Relaxed structures from a DFT study of the gas-phase abstraction Ga(CH3)3 + Cl → Ga(CH2)(CH3)2 + HCl

They can include metastable forms and fragments. Learned potentials proposed many of the starting structures.

The reactants' complex (3 C, 1 Cl, 1 Ga and 9 H atoms, doublet), relaxed in ωB97X-D3(BJ):
14
pbc="F F F"
Ga -0.099 -0.044 0.688
C 0.368 -1.924 0.383
H 1.457 -2.069 0.432
H 0 -2.287 -0.589
H -0.088 -2.543 1.172
C -1.739 0.94 0.259
H -2.495 0.74 1.036
H -1.553 2.024 0.246
H -2.161 0.636 -0.711
C 1.244 0.865 -1.215
H 0.659 0.41 -2.018
H 1.087 1.92 -0.977
H 2.188 0.4 -0.919
Cl 1.131 0.93 2.212
